Relaxed crystal structures

MgScAlO4 (P2/m), relaxed in r2SCAN:
{"group": "P2/m", "cell": {"a": 5.663, "b": 3.224, "c": 8.456, "beta": 103.44}, "sites": [["Sc", "1a", 0, 0, 0], ["Sc", "1e", 0.5, 0.5, 0], ["Al", "2m", 0.2081, 0, 0.6404], ["Mg", "2n", 0.7147, 0.5, 0.6473], ["O", "2m", 0.2904, 0, 0.8663], ["O", "2n", 0.7893, 0.5, 0.8849], ["O", "2m", 0.1148, 0, 0.3911], ["O", "2n", 0.6462, 0.5, 0.3826]]}

MgScAlO4 (P21/m), relaxed in r2SCAN:
{"group": "P2_1/m", "cell": {"a": 5.665, "b": 3.209, "c": 8.526, "beta": 102.84}, "sites": [["Sc", "2e", 0.243, 0.25, -0.0038], ["Al", "2e", 0.4637, 0.25, 0.6534], ["Mg", "2e", 0.9634, 0.75, 0.6404], ["O", "2e", 0.5421, 0.25, 0.8729], ["O", "2e", 0.0412, 0.75, 0.8804], ["O", "2e", 0.1475, 0.25, 0.6122], ["O", "2e", 0.5962, 0.75, 0.6184]]}
